Relaxed structures: Pm-3m NiAl(110) on I41/a BaMoO4(001)

8 cells of NiAl(110) on 3 of BaMoO4(001), with [1-10] along [110]; the film is strained by +3.7% and −2.2% in the plane and −1.3% along its normal. The learned potential PET-MAD placed the film on the substrate, for up to three pairs of terminations. DFT then relaxed up to 6 Å on each side of the interface, with the rest of the substrate held and the rest of the film rigid, and the same atoms of each slab alone.

The interface (48 Al, 18 Ba, 18 Mo, 48 Ni and 72 O atoms), relaxed in r2SCAN+rVV10:
204
Lattice="5.5882 5.5882 0 -11.1764 5.5882 0 0 0 43.2" pbc="T T F"
O -1.234 2.029 6.759
O -4.369 3.564 6.758
O 1.219 3.564 6.758
O -6.822 7.617 6.759
O -1.234 7.617 6.759
O -4.369 9.152 6.758
Ba -8.383 5.587 7.695
Ba -2.795 5.587 7.695
Ba 2.793 5.587 7.695
Mo -0.004 2.792 7.75
Mo -5.592 8.38 7.75
Mo -0.004 8.38 7.75
O 0.779 1.482 8.688
O -6.371 4.098 8.697
O -0.783 4.098 8.697
O -4.809 7.07 8.688
O 0.779 7.07 8.688
O -6.371 9.687 8.697
O -2.094 1.492 9.86
O -3.495 4.094 9.86
O 2.093 4.094 9.86
O -7.682 7.08 9.86
O -2.094 7.08 9.86
O -3.496 9.682 9.86
Ba -0.001 0.001 10.839
Mo -2.794 2.794 10.842
Mo 2.795 2.794 10.842
Ba -5.589 5.589 10.839
Ba -0.001 5.589 10.839
Mo -2.794 8.382 10.842
O -4.093 2.102 11.833
O 1.496 2.102 11.833
O -1.495 3.486 11.833
O -4.093 7.69 11.833
O -7.084 9.074 11.833
O -1.495 9.074 11.833
O -9.681 4.896 13.004
O -4.093 4.896 13.004
O 1.495 4.896 13.004
O -7.084 6.28 13.004
O -1.495 6.28 13.004
O 4.093 6.28 13.004
Ba -5.588 2.794 13.997
Ba 0 2.794 13.997
Mo -8.382 5.588 13.997
Mo -2.794 5.588 13.997
Mo 2.794 5.588 13.997
Ba -5.588 8.382 13.997
O -7.69 4.29 14.989
O -2.102 4.29 14.989
O 3.486 4.29 14.989
O -9.074 6.887 14.989
O -3.486 6.887 14.989
O 2.102 6.887 14.989
O -0.692 1.299 16.16
O -4.896 4.29 16.16
O 0.692 4.29 16.16
O -6.28 6.887 16.16
O -0.692 6.887 16.16
O -4.896 9.878 16.16
Mo 0 0 17.153
Ba -2.794 2.794 17.153
Ba 2.794 2.794 17.153
Mo -5.588 5.588 17.153
Mo 0 5.588 17.153
Ba -2.794 8.382 17.153
O -6.887 4.896 18.146
O -1.299 4.896 18.146
O 4.29 4.896 18.146
O -9.878 6.28 18.146
O -4.29 6.28 18.146
O 1.299 6.28 18.146
O -1.299 2.102 19.317
O -4.29 3.486 19.317
O 1.299 3.486 19.317
O -6.887 7.69 19.317
O -1.299 7.69 19.317
O -4.29 9.074 19.317
Mo 0 2.803 20.295
Ba -8.383 5.587 20.271
Mo -5.588 8.382 20.318
Mo 0 8.373 20.295
Ba -2.778 5.588 20.356
Ba 2.778 5.588 20.356
O -0.697 4.114 21.243
O 0.696 7.061 21.242
O 0.639 1.494 21.316
O -6.228 4.093 21.315
O -4.829 7.102 21.295
O -6.348 9.661 21.295
O -7.446 7.065 22.287
O -3.732 9.696 22.286
O 2.017 3.904 22.437
O -2.02 7.268 22.438
O -3.003 4.328 23.024
O 2.997 6.841 23.025
Mo -8.238 8.26 23.314
Mo -2.943 8.499 23.313
Ba 0 5.587 23.428
Ba -0.178 0.178 23.479
Ba -5.414 5.406 23.48
Mo -2.796 2.791 23.924
O -4.661 2.586 24.335
O -0.932 2.996 24.334
O -4.141 7.708 24.409
O -7.041 9.052 24.41
O -7.533 3.886 24.46
O -9.237 7.286 24.46
Al -0.435 3.137 26.126
Al 0.43 8.034 26.126
Al -7.401 4.467 26.298
Al -9.37 6.703 26.298
Al -4.452 7.394 26.292
Al -6.73 9.365 26.293
Al -2.471 5.219 26.457
Al 2.464 5.95 26.458
Ni -2.796 2.791 26.565
Ni 1.898 3.643 26.648
Ni -0.003 5.585 26.621
Ni -1.904 7.526 26.648
Ni -0.655 0.623 26.657
Ni -4.939 4.96 26.657
Ni -6.832 6.82 26.651
Ni -4.351 9.939 26.651
Ni 0.67 2.126 28.409
Ni -6.265 3.455 28.409
Al -8.049 8.026 28.375
Ni -5.591 8.379 28.435
Al -3.134 8.731 28.375
Al -1.758 1.732 28.466
Al -3.837 3.849 28.465
Ni -1.381 4.137 28.452
Al 1.028 4.58 28.534
Ni 3.498 4.86 28.498
Ni -8.386 5.585 28.466
Al -5.931 5.914 28.546
Ni -3.505 6.309 28.498
Al -1.035 6.589 28.535
Ni 1.374 7.032 28.451
Al -5.253 10.844 28.546
Ni -2.798 2.79 30.446
Ni 2.11 3.479 30.428
Al -7.329 4.523 30.442
Al -9.443 6.645 30.443
Ni -7.016 6.989 30.427
Ni -2.118 7.689 30.428
Ni -4.168 9.768 30.427
Ni -0.718 0.703 30.458
Al -0.348 3.134 30.459
Ni -4.878 4.877 30.458
Al -2.443 5.227 30.463
Ni -0.004 5.584 30.48
Al 2.436 5.941 30.463
Al -4.552 7.342 30.46
Al 0.341 8.035 30.459
Al -6.632 9.415 30.46
Al -1.751 1.742 32.46
Ni 0.695 2.091 32.465
Ni -6.29 3.488 32.465
Al -3.846 3.838 32.46
Ni -1.401 4.187 32.465
Al 1.043 4.536 32.46
Ni 3.489 4.885 32.465
Ni -8.386 5.584 32.465
Al -5.942 5.933 32.46
Ni -3.496 6.282 32.465
Al -1.052 6.632 32.46
Ni 1.393 6.981 32.465
Al -8.037 8.029 32.46
Ni -5.592 8.378 32.465
Al -3.148 8.727 32.46
Al -5.243 10.823 32.46
Ni -0.703 0.695 34.407
Ni -2.798 2.791 34.407
Ni 2.092 3.489 34.407
Ni -4.894 4.886 34.407
Ni -0.004 5.585 34.407
Ni -6.989 6.982 34.407
Ni -2.1 7.68 34.407
Ni -4.195 9.776 34.407
Al -0.354 3.14 34.464
Al -7.339 4.537 34.464
Al -2.449 5.236 34.464
Al 2.44 5.934 34.464
Al -9.435 6.633 34.464
Al -4.545 7.331 34.464
Al 0.345 8.03 34.464
Al -6.641 9.427 34.464
Ni 0.696 2.094 36.349
Ni -6.289 3.491 36.349
Ni -1.399 4.189 36.349
Ni 3.491 4.888 36.349
Ni -8.384 5.587 36.349
Ni -3.495 6.285 36.349
Ni 1.395 6.984 36.349
Ni -5.59 8.381 36.349
Al -1.749 1.745 36.506
Al -3.845 3.84 36.506
Al 1.045 4.539 36.506
Al -5.941 5.936 36.506
Al -1.051 6.634 36.506
Al -8.036 8.031 36.506
Al -3.147 8.73 36.506
Al -5.242 10.825 36.506

The strained slab of Pm-3m NiAl(110) alone (48 Al and 48 Ni atoms), relaxed in r2SCAN+rVV10:
96
Lattice="5.5882 5.5882 0 -11.1764 5.5882 0 0 0 24" pbc="T T F"
Al -0.356 3.135 6.912
Al -7.341 4.532 6.912
Al -2.452 5.23 6.912
Al 2.438 5.928 6.912
Al -9.437 6.627 6.912
Al -4.548 7.326 6.912
Al 0.342 8.024 6.912
Al -6.643 9.421 6.912
Ni -0.705 0.69 7.113
Ni -2.801 2.785 7.113
Ni 2.089 3.483 7.113
Ni -4.897 4.881 7.113
Ni -0.007 5.58 7.113
Ni -6.992 6.977 7.113
Ni -2.103 7.675 7.113
Ni -4.198 9.77 7.113
Al -1.753 1.737 8.981
Ni 0.692 2.087 9.021
Ni -6.294 3.484 9.021
Al -3.849 3.833 8.981
Ni -1.404 4.182 9.021
Al 1.041 4.531 8.981
Ni 3.486 4.881 9.021
Ni -8.389 5.579 9.021
Al -5.945 5.928 8.981
Ni -3.5 6.278 9.021
Al -1.055 6.627 8.981
Ni 1.39 6.976 9.021
Al -8.04 8.024 8.982
Ni -5.595 8.373 9.021
Al -3.151 8.723 8.981
Al -5.246 10.818 8.981
Ni -0.706 0.689 10.973
Ni -2.801 2.785 10.973
Al -0.356 3.134 10.993
Ni 2.088 3.483 10.973
Al -7.342 4.531 10.993
Ni -4.897 4.88 10.973
Al -2.452 5.23 10.993
Ni -0.007 5.579 10.973
Al 2.438 5.928 10.993
Al -9.437 6.627 10.993
Ni -6.993 6.976 10.973
Al -4.548 7.325 10.993
Ni -2.103 7.675 10.973
Al 0.342 8.024 10.993
Al -6.643 9.421 10.993
Ni -4.198 9.77 10.973
Al -1.754 1.737 12.99
Ni 0.692 2.086 12.995
Ni -6.294 3.483 12.995
Al -3.85 3.833 12.99
Ni -1.404 4.182 12.995
Al 1.04 4.531 12.99
Ni 3.486 4.88 12.995
Ni -8.389 5.579 12.995
Al -5.945 5.928 12.99
Ni -3.499 6.277 12.995
Al -1.056 6.627 12.99
Ni 1.39 6.976 12.995
Al -8.041 8.024 12.99
Ni -5.595 8.373 12.995
Al -3.151 8.722 12.99
Al -5.247 10.818 12.99
Ni -0.706 0.69 14.937
Ni -2.801 2.785 14.937
Ni 2.088 3.484 14.937
Ni -4.897 4.881 14.937
Ni -0.007 5.58 14.937
Ni -6.993 6.977 14.937
Ni -2.103 7.675 14.937
Ni -4.199 9.771 14.937
Al -0.357 3.135 14.993
Al -7.342 4.532 14.993
Al -2.453 5.231 14.993
Al 2.437 5.929 14.993
Al -9.438 6.628 14.993
Al -4.548 7.326 14.993
Al 0.341 8.025 14.993
Al -6.644 9.422 14.993
Ni 0.693 2.089 16.878
Ni -6.292 3.486 16.878
Ni -1.403 4.184 16.878
Ni 3.487 4.883 16.878
Ni -8.388 5.581 16.878
Ni -3.498 6.28 16.878
Ni 1.392 6.979 16.878
Ni -5.594 8.376 16.878
Al -1.753 1.739 17.036
Al -3.848 3.835 17.036
Al 1.041 4.534 17.036
Al -5.944 5.931 17.036
Al -1.054 6.629 17.036
Al -8.039 8.026 17.036
Al -3.15 8.725 17.036
Al -5.245 10.82 17.036
